Relaxed structures from a DFT study of these cases:
- a 2-atom Ir cluster on TiN(111), with a full layer of O in the places of the next N
- a single Ir adatom on TiN(111), with a full layer of O in the places of the next N
- a 3-atom Ir cluster on TiN(111), with a full layer of O in the places of the next N
- a 4-atom Ir cluster on TiN(111), with a full layer of O in the places of the next N
- a 5-atom Ir cluster on TiN(111), with a full layer of O in the places of the next N
- a 6-atom Ir cluster on TiN(111), with a full layer of O in the places of the next N

They can include metastable forms and reference structures, such as a clean host or a free molecule. Learned potentials proposed many of the starting structures, and made any amorphous part.

A slab (Ir5N36O24Ti48, net moment 5.5 μB), relaxed in r2SCAN+rVV10 with the first 48 atoms held:
113
Lattice="10.3475 0 0 -5.1737 8.9612 0 0 0 27.7" pbc="T T F"
O 1.725 0 2
O 6.898 0 2
O -0.862 1.494 2
O 4.311 1.494 2
O 1.725 2.987 2
O 6.898 2.987 2
O -0.862 4.481 2
O 4.311 4.481 2
O -3.449 5.974 2
O 1.725 5.974 2
O -0.862 7.468 2
O 4.311 7.468 2
Ti 3.449 0 2.95
Ti 8.623 0 2.95
Ti 0.862 1.494 2.95
Ti 6.036 1.494 2.95
Ti -1.725 2.987 2.95
Ti 3.449 2.987 2.95
Ti 0.862 4.481 2.95
Ti 6.036 4.481 2.95
Ti -1.725 5.974 2.95
Ti 3.449 5.974 2.95
Ti -4.312 7.468 2.95
Ti 0.862 7.468 2.95
N 0 0 4.17
N 5.174 0 4.17
N 2.587 1.494 4.17
N 7.761 1.494 4.17
N 0 2.987 4.17
N 5.174 2.987 4.17
N -2.587 4.481 4.17
N 2.587 4.481 4.17
N 0 5.974 4.17
N 5.174 5.974 4.17
N -2.587 7.468 4.17
N 2.587 7.468 4.17
Ti 1.725 0 5.389
Ti 6.898 0 5.389
Ti -0.862 1.494 5.389
Ti 4.311 1.494 5.389
Ti 1.725 2.987 5.389
Ti 6.898 2.987 5.389
Ti -0.862 4.481 5.389
Ti 4.311 4.481 5.389
Ti -3.449 5.974 5.389
Ti 1.725 5.974 5.389
Ti -0.862 7.468 5.389
Ti 4.311 7.468 5.389
N 8.629 0.005 6.598
N 0.856 1.499 6.612
N 6.041 1.503 6.593
N -1.722 3.001 6.614
N 3.45 2.995 6.598
N 0.859 4.483 6.612
N 6.046 4.489 6.614
N -1.725 5.973 6.623
N 3.457 5.971 6.612
N -4.308 7.465 6.612
N 0.857 7.457 6.605
N -1.731 8.951 6.605
Ti 5.178 0.008 7.758
Ti 2.593 1.497 7.759
Ti 7.762 1.496 7.81
Ti 0 3.002 7.84
Ti 5.174 2.99 7.81
Ti 2.582 4.478 7.826
Ti 5.187 5.982 7.84
Ti 2.587 7.475 7.759
Ti 5.174 8.956 7.827
Ti -2.577 4.497 7.875
Ti 0.001 5.963 7.857
Ti -2.598 7.463 7.857
N 6.915 0.024 9.012
N 4.323 1.52 9.012
N 9.493 1.469 9.034
N 6.89 2.973 9.04
N 4.286 4.475 9.034
N -0.861 7.47 9.038
N 1.712 2.992 9.07
N -0.837 4.488 9.132
N -3.455 6 9.132
N 1.702 5.967 9.051
N 4.322 7.459 9.07
N -3.444 8.938 9.051
Ti 3.51 0.067 10.2
Ti 0.917 1.423 10.218
Ti 8.627 2.917 10.202
Ti 5.973 4.449 10.202
Ti 3.36 5.987 10.218
Ti 0.89 7.555 10.201
Ti 6.062 1.539 10.325
Ti 3.413 3.012 10.3
Ti 3.489 8.942 10.3
Ti -1.743 5.943 10.36
Ti 0.776 4.481 10.504
Ti -4.268 7.393 10.505
O 5.198 0.042 11.206
O 7.751 1.441 11.222
O 2.607 1.499 11.214
O 5.132 2.952 11.222
O 2.591 4.471 11.241
O 2.582 7.488 11.213
O 5.164 8.96 11.241
O 0.008 2.776 11.323
O 7.646 4.283 11.274
O 4.987 5.876 11.323
O 0.084 6.196 11.266
O -2.437 7.651 11.266
Ir -0.026 3.95 12.93
Ir -2.18 5.185 12.946
Ir 6.02 6.433 12.93
Ir -0.004 6.261 13.507
Ir -2.336 7.607 13.509

A slab (Ir5N36O24Ti48, net moment 2.9 μB), relaxed in r2SCAN+rVV10 with the first 48 atoms held:
113
Lattice="10.3475 0 0 -5.1737 8.9612 0 0 0 27.7" pbc="T T F"
O 1.725 0 2
O 6.898 0 2
O -0.862 1.494 2
O 4.311 1.494 2
O 1.725 2.987 2
O 6.898 2.987 2
O -0.862 4.481 2
O 4.311 4.481 2
O -3.449 5.974 2
O 1.725 5.974 2
O -0.862 7.468 2
O 4.311 7.468 2
Ti 3.449 0 2.95
Ti 8.623 0 2.95
Ti 0.862 1.494 2.95
Ti 6.036 1.494 2.95
Ti -1.725 2.987 2.95
Ti 3.449 2.987 2.95
Ti 0.862 4.481 2.95
Ti 6.036 4.481 2.95
Ti -1.725 5.974 2.95
Ti 3.449 5.974 2.95
Ti -4.312 7.468 2.95
Ti 0.862 7.468 2.95
N 0 0 4.17
N 5.174 0 4.17
N 2.587 1.494 4.17
N 7.761 1.494 4.17
N 0 2.987 4.17
N 5.174 2.987 4.17
N -2.587 4.481 4.17
N 2.587 4.481 4.17
N 0 5.974 4.17
N 5.174 5.974 4.17
N -2.587 7.468 4.17
N 2.587 7.468 4.17
Ti 1.725 0 5.389
Ti 6.898 0 5.389
Ti -0.862 1.494 5.389
Ti 4.311 1.494 5.389
Ti 1.725 2.987 5.389
Ti 6.898 2.987 5.389
Ti -0.862 4.481 5.389
Ti 4.311 4.481 5.389
Ti -3.449 5.974 5.389
Ti 1.725 5.974 5.389
Ti -0.862 7.468 5.389
Ti 4.311 7.468 5.389
N 8.622 0.001 6.607
N 0.862 1.491 6.606
N 6.035 1.496 6.606
N -1.718 2.992 6.604
N 3.449 2.986 6.607
N 0.864 4.481 6.617
N 6.03 4.48 6.597
N -1.718 5.974 6.616
N 3.441 5.974 6.612
N 0.864 7.467 6.617
N 6.03 7.468 6.597
N -1.719 8.956 6.604
Ti 5.175 0.005 7.822
Ti 2.595 1.482 7.802
Ti 7.77 1.504 7.802
Ti 0.002 2.982 7.823
Ti 5.175 2.999 7.828
Ti 2.589 4.475 7.823
Ti 7.748 4.47 7.786
Ti 0.015 5.974 7.838
Ti 5.17 5.973 7.81
Ti -2.6 7.477 7.787
Ti 2.589 7.472 7.823
Ti 5.175 8.948 7.828
N -0.859 1.504 9.042
N 4.314 1.483 9.042
N -0.868 4.465 9.047
N 4.313 4.475 9.045
N 6.885 5.974 9.033
N -0.868 7.483 9.047
N 4.313 7.473 9.045
N 1.722 3.001 9.076
N 6.902 2.991 9.05
N 1.739 5.974 9.097
N 1.722 8.947 9.075
N -3.446 8.957 9.05
Ti -1.781 5.973 10.241
Ti 3.518 5.974 10.208
Ti 3.428 0.001 10.268
Ti 8.651 0.056 10.252
Ti 0.866 1.49 10.281
Ti 6.04 1.498 10.281
Ti 3.476 2.931 10.251
Ti 8.601 2.986 10.268
Ti 6.001 4.466 10.293
Ti 6.001 7.482 10.294
Ti 0.898 4.453 10.446
Ti 0.898 7.495 10.446
O -0.047 5.974 11.016
O 0.012 0.007 11.227
O 5.15 0.053 11.234
O 2.577 1.491 11.23
O 7.75 1.496 11.23
O -0.024 2.933 11.235
O 5.186 2.979 11.227
O 5.214 5.974 11.237
O 2.722 4.421 11.331
O 7.709 4.481 11.307
O -2.638 7.467 11.306
O 2.722 7.527 11.331
Ir -1.955 5.974 12.806
Ir 1.499 4.796 12.96
Ir 1.499 7.15 12.96
Ir -0.457 4.743 14.227
Ir -0.456 7.205 14.228

A slab (Ir5N36O24Ti48), relaxed in r2SCAN+rVV10 with the first 48 atoms held:
113
Lattice="10.3475 0 0 -5.1737 8.9612 0 0 0 27.7" pbc="T T F"
O 1.725 0 2
O 6.898 0 2
O -0.862 1.494 2
O 4.311 1.494 2
O 1.725 2.987 2
O 6.898 2.987 2
O -0.862 4.481 2
O 4.311 4.481 2
O -3.449 5.974 2
O 1.725 5.974 2
O -0.862 7.468 2
O 4.311 7.468 2
Ti 3.449 0 2.95
Ti 8.623 0 2.95
Ti 0.862 1.494 2.95
Ti 6.036 1.494 2.95
Ti -1.725 2.987 2.95
Ti 3.449 2.987 2.95
Ti 0.862 4.481 2.95
Ti 6.036 4.481 2.95
Ti -1.725 5.974 2.95
Ti 3.449 5.974 2.95
Ti -4.312 7.468 2.95
Ti 0.862 7.468 2.95
N 0 0 4.17
N 5.174 0 4.17
N 2.587 1.494 4.17
N 7.761 1.494 4.17
N 0 2.987 4.17
N 5.174 2.987 4.17
N -2.587 4.481 4.17
N 2.587 4.481 4.17
N 0 5.974 4.17
N 5.174 5.974 4.17
N -2.587 7.468 4.17
N 2.587 7.468 4.17
Ti 1.725 0 5.389
Ti 6.898 0 5.389
Ti -0.862 1.494 5.389
Ti 4.311 1.494 5.389
Ti 1.725 2.987 5.389
Ti 6.898 2.987 5.389
Ti -0.862 4.481 5.389
Ti 4.311 4.481 5.389
Ti -3.449 5.974 5.389
Ti 1.725 5.974 5.389
Ti -0.862 7.468 5.389
Ti 4.311 7.468 5.389
N 8.63 0.009 6.615
N 0.856 1.493 6.623
N 6.035 1.483 6.611
N 3.438 2.979 6.6
N 8.623 2.975 6.623
N 0.861 4.48 6.615
N 6.038 4.466 6.602
N -1.725 5.964 6.6
N 3.46 5.982 6.597
N -4.307 7.467 6.612
N 0.864 7.479 6.602
N -1.736 8.958 6.604
Ti 2.584 1.484 7.832
Ti 7.745 1.478 7.842
Ti -0.004 2.989 7.834
Ti 5.152 2.968 7.797
Ti 2.614 4.488 7.78
Ti 7.759 4.475 7.814
Ti 5.192 5.949 7.793
Ti -0.01 5.994 7.781
Ti -2.57 7.438 7.817
Ti 2.583 7.467 7.789
Ti -0.033 8.948 7.826
Ti 5.178 8.942 7.83
N 1.763 2.977 9.03
N -0.895 4.538 8.999
N 4.313 4.481 9.026
N -3.442 5.964 9.047
N 1.745 6.007 9.014
N 4.319 7.465 9.049
N 1.707 0.011 9.096
N 9.458 1.449 9.066
N 4.299 1.483 9.053
N 6.905 2.967 9.085
N -0.856 7.46 9.058
N 1.721 8.95 9.057
Ti 3.46 2.996 10.238
Ti 6.005 4.462 10.24
Ti 0.99 4.572 10.213
Ti -1.694 5.979 10.236
Ti 5.945 1.474 10.285
Ti 3.508 6.017 10.288
Ti -4.261 7.424 10.281
Ti 0.868 7.496 10.282
Ti -1.736 8.937 10.283
Ti 8.632 0.007 10.372
Ti 0.808 1.468 10.469
Ti 8.534 2.905 10.485
O -0.002 3.159 10.776
O 5.165 2.984 11.231
O 2.656 4.539 11.213
O 5.177 5.95 11.219
O -2.574 7.44 11.238
O 2.588 7.424 11.226
O -0.03 8.923 11.24
O 7.669 4.541 11.322
O 7.529 1.345 11.377
O 2.642 1.491 11.366
O 0.077 5.917 11.369
O 5.218 8.756 11.368
Ir 9.409 1.381 12.403
Ir 1.383 2.166 12.922
Ir -1.824 3.627 12.98
Ir 0.42 4.463 13.006
Ir -0.248 2.709 14.659

A slab (Ir5N36O24Ti48, net moment 0.1 μB), relaxed in r2SCAN+rVV10 with the first 48 atoms held:
113
Lattice="10.3475 0 0 -5.1737 8.9612 0 0 0 27.7" pbc="T T F"
O 1.725 0 2
O 6.898 0 2
O -0.862 1.494 2
O 4.311 1.494 2
O 1.725 2.987 2
O 6.898 2.987 2
O -0.862 4.481 2
O 4.311 4.481 2
O -3.449 5.974 2
O 1.725 5.974 2
O -0.862 7.468 2
O 4.311 7.468 2
Ti 3.449 0 2.95
Ti 8.623 0 2.95
Ti 0.862 1.494 2.95
Ti 6.036 1.494 2.95
Ti -1.725 2.987 2.95
Ti 3.449 2.987 2.95
Ti 0.862 4.481 2.95
Ti 6.036 4.481 2.95
Ti -1.725 5.974 2.95
Ti 3.449 5.974 2.95
Ti -4.312 7.468 2.95
Ti 0.862 7.468 2.95
N 0 0 4.17
N 5.174 0 4.17
N 2.587 1.494 4.17
N 7.761 1.494 4.17
N 0 2.987 4.17
N 5.174 2.987 4.17
N -2.587 4.481 4.17
N 2.587 4.481 4.17
N 0 5.974 4.17
N 5.174 5.974 4.17
N -2.587 7.468 4.17
N 2.587 7.468 4.17
Ti 1.725 0 5.389
Ti 6.898 0 5.389
Ti -0.862 1.494 5.389
Ti 4.311 1.494 5.389
Ti 1.725 2.987 5.389
Ti 6.898 2.987 5.389
Ti -0.862 4.481 5.389
Ti 4.311 4.481 5.389
Ti -3.449 5.974 5.389
Ti 1.725 5.974 5.389
Ti -0.862 7.468 5.389
Ti 4.311 7.468 5.389
N 3.443 0.01 6.619
N 8.623 -0.001 6.611
N 0.877 1.495 6.617
N 6.024 1.496 6.602
N 3.451 2.986 6.617
N 8.601 2.983 6.589
N 0.87 4.474 6.602
N 6.028 4.477 6.61
N -1.73 5.974 6.61
N 3.447 5.966 6.611
N 0.868 7.447 6.592
N -4.298 7.49 6.607
Ti 0 0.019 7.808
Ti 7.725 1.497 7.799
Ti -0.049 2.982 7.762
Ti 7.744 4.459 7.805
Ti 0.01 5.946 7.788
Ti 5.193 6.016 7.76
Ti 2.579 7.448 7.8
Ti -2.576 7.477 7.825
Ti 0.021 8.918 7.771
Ti 2.611 1.531 7.875
Ti 5.138 2.987 7.878
Ti 2.609 4.447 7.872
N 1.58 3.029 8.943
N 4.414 1.393 8.962
N 6.888 2.991 9.042
N -0.868 4.477 9.042
N 4.346 4.543 9.005
N -3.45 5.988 9.045
N 1.736 5.963 9.048
N 4.324 7.478 9.042
N 1.726 8.952 9.043
N 1.727 0.005 9.064
N -0.854 1.49 9.059
N -0.866 7.474 9.07
Ti 6.008 1.547 10.228
Ti 0.941 4.463 10.239
Ti 5.981 4.462 10.249
Ti 8.573 2.985 10.268
Ti -1.703 5.947 10.319
Ti 3.456 5.867 10.308
Ti 0.878 7.433 10.272
Ti 3.414 8.952 10.304
Ti 3.46 0.107 10.384
Ti 0.962 1.55 10.351
Ti -4.306 7.496 10.368
O 2.809 1.94 10.679
O 7.768 1.479 11.204
O -2.58 4.482 11.194
O -0.006 5.964 11.204
O 5.163 5.971 11.226
O 2.595 7.455 11.192
O -0.081 3.025 11.329
O 2.581 4.536 11.295
O -2.542 7.313 11.318
O 0.103 8.925 11.329
O 5.011 8.939 11.337
O 5.282 3.039 11.361
Ti 3.532 2.773 12.176
Ir -3.471 8.919 12.311
Ir 4.047 0.532 12.92
Ir 0.882 2.217 12.966
Ir 2.503 3.463 14.225
Ir 2.387 1.097 14.663

A slab (Ir5N36O24Ti48, net moment 2.9 μB), relaxed in RPBE with the first 48 atoms held:
113
Lattice="10.3475 0 0 -5.1737 8.9612 0 0 0 27.7" pbc="T T F"
O 1.725 0 2
O 6.898 0 2
O -0.862 1.494 2
O 4.311 1.494 2
O 1.725 2.987 2
O 6.898 2.987 2
O -0.862 4.481 2
O 4.311 4.481 2
O -3.449 5.974 2
O 1.725 5.974 2
O -0.862 7.468 2
O 4.311 7.468 2
Ti 3.449 0 2.95
Ti 8.623 0 2.95
Ti 0.862 1.494 2.95
Ti 6.036 1.494 2.95
Ti -1.725 2.987 2.95
Ti 3.449 2.987 2.95
Ti 0.862 4.481 2.95
Ti 6.036 4.481 2.95
Ti -1.725 5.974 2.95
Ti 3.449 5.974 2.95
Ti -4.312 7.468 2.95
Ti 0.862 7.468 2.95
N 0 0 4.17
N 5.174 0 4.17
N 2.587 1.494 4.17
N 7.761 1.494 4.17
N 0 2.987 4.17
N 5.174 2.987 4.17
N -2.587 4.481 4.17
N 2.587 4.481 4.17
N 0 5.974 4.17
N 5.174 5.974 4.17
N -2.587 7.468 4.17
N 2.587 7.468 4.17
Ti 1.725 0 5.389
Ti 6.898 0 5.389
Ti -0.862 1.494 5.389
Ti 4.311 1.494 5.389
Ti 1.725 2.987 5.389
Ti 6.898 2.987 5.389
Ti -0.862 4.481 5.389
Ti 4.311 4.481 5.389
Ti -3.449 5.974 5.389
Ti 1.725 5.974 5.389
Ti -0.862 7.468 5.389
Ti 4.311 7.468 5.389
N 3.446 0.002 6.642
N 8.619 0.001 6.643
N 0.865 1.496 6.64
N 6.042 1.496 6.642
N -1.718 2.987 6.642
N 3.455 2.986 6.643
N 0.863 4.482 6.644
N 6.038 4.475 6.644
N -1.729 5.975 6.639
N 3.445 5.971 6.643
N 0.858 7.47 6.642
N 6.031 7.464 6.641
Ti 0 0.004 7.867
Ti 5.17 0.014 7.873
Ti 2.585 1.503 7.889
Ti 7.769 1.503 7.895
Ti 0.007 2.984 7.877
Ti 5.174 2.977 7.885
Ti -2.579 4.473 7.881
Ti 2.586 4.466 7.891
Ti -0.01 5.974 7.874
Ti 5.17 5.961 7.865
Ti -2.592 7.467 7.873
Ti 2.583 7.465 7.864
N 4.315 1.496 9.141
N 9.476 1.49 9.133
N 1.724 2.989 9.139
N 6.892 2.987 9.137
N -0.862 4.481 9.141
N 4.313 4.484 9.136
N -3.445 5.979 9.128
N 1.727 5.982 9.128
N -0.857 7.458 9.127
N 4.312 7.47 9.129
N -3.455 8.952 9.122
N 1.727 8.958 9.136
Ti 0.836 1.469 10.3
Ti 3.452 3 10.344
Ti 6.054 4.492 10.348
Ti -1.698 8.934 10.336
Ti 8.619 0.014 10.413
Ti 6.04 1.49 10.382
Ti 8.594 2.996 10.372
Ti 0.871 4.494 10.351
Ti -1.724 5.97 10.418
Ti 3.458 5.975 10.411
Ti -4.309 7.475 10.403
Ti 0.858 7.473 10.401
O 2.596 4.514 11.332
O 2.566 1.414 11.421
O 7.771 1.489 11.368
O -2.578 4.494 11.377
O -0.007 5.985 11.361
O 5.165 5.985 11.357
O -2.595 7.456 11.355
O 2.589 7.468 11.354
O 5.167 8.947 11.357
O -0.002 8.956 11.358
O -0.025 3 11.516
O 5.231 3 11.506
Ir 2.527 1.901 13.439
Ir 0.575 3.161 13.504
Ir 4.527 3.2 13.493
Ir 3.241 2.848 15.546
Ir 1.251 4.092 15.554

A slab (Ir5N36O24Ti48, net moment 3.4 μB), relaxed in PBEsol with the first 48 atoms held:
113
Lattice="10.3475 0 0 -5.1737 8.9612 0 0 0 27.7" pbc="T T F"
O 1.725 0 2
O 6.898 0 2
O -0.862 1.494 2
O 4.311 1.494 2
O 1.725 2.987 2
O 6.898 2.987 2
O -0.862 4.481 2
O 4.311 4.481 2
O -3.449 5.974 2
O 1.725 5.974 2
O -0.862 7.468 2
O 4.311 7.468 2
Ti 3.449 0 2.95
Ti 8.623 0 2.95
Ti 0.862 1.494 2.95
Ti 6.036 1.494 2.95
Ti -1.725 2.987 2.95
Ti 3.449 2.987 2.95
Ti 0.862 4.481 2.95
Ti 6.036 4.481 2.95
Ti -1.725 5.974 2.95
Ti 3.449 5.974 2.95
Ti -4.312 7.468 2.95
Ti 0.862 7.468 2.95
N 0 0 4.17
N 5.174 0 4.17
N 2.587 1.494 4.17
N 7.761 1.494 4.17
N 0 2.987 4.17
N 5.174 2.987 4.17
N -2.587 4.481 4.17
N 2.587 4.481 4.17
N 0 5.974 4.17
N 5.174 5.974 4.17
N -2.587 7.468 4.17
N 2.587 7.468 4.17
Ti 1.725 0 5.389
Ti 6.898 0 5.389
Ti -0.862 1.494 5.389
Ti 4.311 1.494 5.389
Ti 1.725 2.987 5.389
Ti 6.898 2.987 5.389
Ti -0.862 4.481 5.389
Ti 4.311 4.481 5.389
Ti -3.449 5.974 5.389
Ti 1.725 5.974 5.389
Ti -0.862 7.468 5.389
Ti 4.311 7.468 5.389
N 3.445 0.006 6.595
N 0.867 1.501 6.602
N 6.032 1.493 6.593
N -1.714 2.986 6.598
N 3.447 2.99 6.603
N 0.865 4.482 6.606
N 6.039 4.475 6.594
N -1.72 5.974 6.598
N 3.444 5.964 6.599
N -4.309 7.463 6.591
N 0.853 7.465 6.599
N 3.444 8.959 6.591
Ti 5.163 -0.001 7.806
Ti 2.591 1.504 7.817
Ti 7.754 1.494 7.791
Ti 0.015 2.995 7.829
Ti 5.173 2.984 7.805
Ti -2.583 4.474 7.799
Ti 2.579 4.465 7.835
Ti 0.003 5.963 7.825
Ti 5.174 5.966 7.781
Ti -2.58 7.474 7.802
Ti 2.581 7.461 7.78
Ti 5.171 8.956 7.773
N 6.907 -0.001 9.01
N 4.313 1.487 9.031
N 9.47 1.475 8.998
N 6.89 2.986 9.007
N -0.853 4.484 9.046
N 4.324 4.48 9.02
N -3.452 5.983 9.013
N 1.711 5.97 9.046
N -0.863 7.469 9.023
N 4.321 7.481 9.002
N -3.45 8.942 9.011
N 1.718 3.008 9.067
Ti 0.856 1.452 10.164
Ti 6.049 1.481 10.222
Ti 3.457 2.973 10.201
Ti 8.562 3.001 10.199
Ti 6.057 4.505 10.217
Ti -1.745 5.978 10.222
Ti 3.469 6.024 10.192
Ti 0.868 7.507 10.222
Ti -1.698 8.933 10.249
Ti 8.616 0.01 10.269
Ti 0.839 4.502 10.313
Ti -4.308 7.463 10.281
O 5.169 0.022 11.196
O 7.766 1.477 11.19
O -2.586 4.478 11.197
O 2.7 4.545 11.217
O 5.18 5.988 11.18
O -2.613 7.477 11.189
O 2.599 7.481 11.184
O 5.155 8.939 11.187
O 2.547 1.408 11.297
O -0.105 2.823 11.252
O 5.301 2.993 11.328
O -0.089 6.148 11.365
Ir 0.466 5.052 12.913
Ir 4.548 3.007 13.143
Ir 2.304 2.158 13.183
Ir 0.021 2.731 13.22
Ir 2.744 4.587 13.261

A slab (Ir5N36O24Ti48, net moment 2.9 μB), relaxed in RPBE with the first 48 atoms held:
113
Lattice="10.3475 0 0 -5.1737 8.9612 0 0 0 27.7" pbc="T T F"
O 1.725 0 2
O 6.898 0 2
O -0.862 1.494 2
O 4.311 1.494 2
O 1.725 2.987 2
O 6.898 2.987 2
O -0.862 4.481 2
O 4.311 4.481 2
O -3.449 5.974 2
O 1.725 5.974 2
O -0.862 7.468 2
O 4.311 7.468 2
Ti 3.449 0 2.95
Ti 8.623 0 2.95
Ti 0.862 1.494 2.95
Ti 6.036 1.494 2.95
Ti -1.725 2.987 2.95
Ti 3.449 2.987 2.95
Ti 0.862 4.481 2.95
Ti 6.036 4.481 2.95
Ti -1.725 5.974 2.95
Ti 3.449 5.974 2.95
Ti -4.312 7.468 2.95
Ti 0.862 7.468 2.95
N 0 0 4.17
N 5.174 0 4.17
N 2.587 1.494 4.17
N 7.761 1.494 4.17
N 0 2.987 4.17
N 5.174 2.987 4.17
N -2.587 4.481 4.17
N 2.587 4.481 4.17
N 0 5.974 4.17
N 5.174 5.974 4.17
N -2.587 7.468 4.17
N 2.587 7.468 4.17
Ti 1.725 0 5.389
Ti 6.898 0 5.389
Ti -0.862 1.494 5.389
Ti 4.311 1.494 5.389
Ti 1.725 2.987 5.389
Ti 6.898 2.987 5.389
Ti -0.862 4.481 5.389
Ti 4.311 4.481 5.389
Ti -3.449 5.974 5.389
Ti 1.725 5.974 5.389
Ti -0.862 7.468 5.389
Ti 4.311 7.468 5.389
N 8.623 0 6.642
N 0.862 1.49 6.64
N 6.035 1.497 6.64
N -1.719 2.99 6.638
N 3.449 2.987 6.642
N 0.865 4.48 6.648
N 6.031 4.48 6.632
N -1.719 5.974 6.645
N 3.443 5.974 6.646
N 0.864 7.469 6.648
N 6.031 7.468 6.632
N -1.719 8.958 6.638
Ti 7.75 4.471 7.845
Ti -2.597 7.477 7.845
Ti 5.176 0.005 7.879
Ti 2.595 1.485 7.863
Ti 7.769 1.502 7.863
Ti 0.003 2.983 7.879
Ti 5.176 3 7.89
Ti 2.587 4.478 7.877
Ti 0.016 5.974 7.892
Ti 5.174 5.974 7.872
Ti 2.588 7.471 7.877
Ti 5.175 8.948 7.89
N -0.86 1.503 9.121
N 4.314 1.484 9.121
N 6.901 2.993 9.129
N -0.859 4.47 9.12
N 4.312 4.476 9.125
N 6.882 5.974 9.106
N -0.859 7.479 9.12
N 4.312 7.473 9.126
N 1.722 8.947 9.15
N -3.446 8.955 9.129
N 1.722 3.001 9.15
N 1.731 5.974 9.17
Ti -1.78 5.974 10.304
Ti 3.51 5.975 10.3
Ti 3.429 0 10.36
Ti 8.645 0.052 10.352
Ti 0.864 1.488 10.376
Ti 6.038 1.5 10.376
Ti 3.472 2.934 10.351
Ti 8.603 2.987 10.36
Ti 6.009 4.471 10.396
Ti 6.009 7.478 10.396
Ti 0.89 4.458 10.52
Ti 0.89 7.491 10.518
O -0.054 5.975 11.181
O 0.013 0.006 11.357
O 5.158 0.045 11.363
O 2.58 1.486 11.359
O 7.753 1.501 11.36
O -0.017 2.942 11.364
O 5.187 2.982 11.357
O 5.207 5.975 11.363
O -2.62 7.445 11.45
O 2.7 4.426 11.48
O 7.727 4.503 11.45
O 2.696 7.523 11.482
Ir -1.914 5.97 13.01
Ir 1.531 4.79 13.18
Ir 1.528 7.154 13.183
Ir -0.423 4.739 14.508
Ir -0.424 7.195 14.517

A slab (Ir5N36O24Ti48, net moment 2 μB), relaxed in PBEsol with the first 48 atoms held:
113
Lattice="10.3475 0 0 -5.1737 8.9612 0 0 0 27.7" pbc="T T F"
O 1.725 0 2
O 6.898 0 2
O -0.862 1.494 2
O 4.311 1.494 2
O 1.725 2.987 2
O 6.898 2.987 2
O -0.862 4.481 2
O 4.311 4.481 2
O -3.449 5.974 2
O 1.725 5.974 2
O -0.862 7.468 2
O 4.311 7.468 2
Ti 3.449 0 2.95
Ti 8.623 0 2.95
Ti 0.862 1.494 2.95
Ti 6.036 1.494 2.95
Ti -1.725 2.987 2.95
Ti 3.449 2.987 2.95
Ti 0.862 4.481 2.95
Ti 6.036 4.481 2.95
Ti -1.725 5.974 2.95
Ti 3.449 5.974 2.95
Ti -4.312 7.468 2.95
Ti 0.862 7.468 2.95
N 0 0 4.17
N 5.174 0 4.17
N 2.587 1.494 4.17
N 7.761 1.494 4.17
N 0 2.987 4.17
N 5.174 2.987 4.17
N -2.587 4.481 4.17
N 2.587 4.481 4.17
N 0 5.974 4.17
N 5.174 5.974 4.17
N -2.587 7.468 4.17
N 2.587 7.468 4.17
Ti 1.725 0 5.389
Ti 6.898 0 5.389
Ti -0.862 1.494 5.389
Ti 4.311 1.494 5.389
Ti 1.725 2.987 5.389
Ti 6.898 2.987 5.389
Ti -0.862 4.481 5.389
Ti 4.311 4.481 5.389
Ti -3.449 5.974 5.389
Ti 1.725 5.974 5.389
Ti -0.862 7.468 5.389
Ti 4.311 7.468 5.389
N 3.456 0.001 6.589
N 0.862 1.493 6.595
N 6.036 1.494 6.595
N -1.718 2.986 6.589
N 3.446 2.992 6.6
N 0.866 4.481 6.601
N 6.026 4.478 6.582
N -1.716 5.974 6.594
N 3.438 5.974 6.602
N 0.866 7.468 6.601
N 6.025 7.471 6.582
N 3.446 8.957 6.601
Ti -2.605 7.482 7.75
Ti 2.594 1.48 7.784
Ti 7.768 1.507 7.784
Ti 0.001 2.988 7.806
Ti 5.178 2.996 7.809
Ti 2.577 4.485 7.824
Ti 7.743 4.466 7.75
Ti 0.02 5.975 7.81
Ti 5.17 5.974 7.79
Ti 2.576 7.463 7.825
Ti 0.001 8.96 7.806
Ti 5.178 8.952 7.809
N -0.855 1.508 9.014
N 4.319 1.479 9.014
N 1.722 3 9.047
N 6.905 2.991 9.022
N -0.853 4.466 8.998
N 4.317 4.475 9.02
N 6.854 5.974 8.966
N -0.854 7.483 8.998
N 4.317 7.473 9.02
N 1.722 8.948 9.048
N -3.443 8.957 9.022
N 1.721 5.975 9.099
Ti -1.799 5.974 10.053
Ti 8.656 0.061 10.208
Ti 3.482 2.926 10.207
Ti 8.61 2.989 10.232
Ti 3.531 5.974 10.18
Ti -1.737 8.959 10.231
Ti 0.866 1.515 10.254
Ti 6.04 1.472 10.253
Ti 6.018 4.462 10.26
Ti 6.018 7.486 10.26
Ti 0.895 4.495 10.384
Ti 0.897 7.454 10.394
O -0.182 5.976 11.113
O 0.026 0.01 11.184
O 5.146 0.036 11.209
O 2.583 1.481 11.19
O 7.757 1.506 11.191
O -0.027 2.949 11.21
O 5.199 2.977 11.184
O 5.229 5.974 11.195
O 2.749 4.398 11.308
O -2.598 4.529 11.263
O -2.597 7.42 11.262
O 2.749 7.549 11.309
Ir -1.677 5.974 12.638
Ir 1.587 4.802 12.893
Ir 1.59 7.136 12.9
Ir -0.302 4.77 14.258
Ir -0.296 7.159 14.271
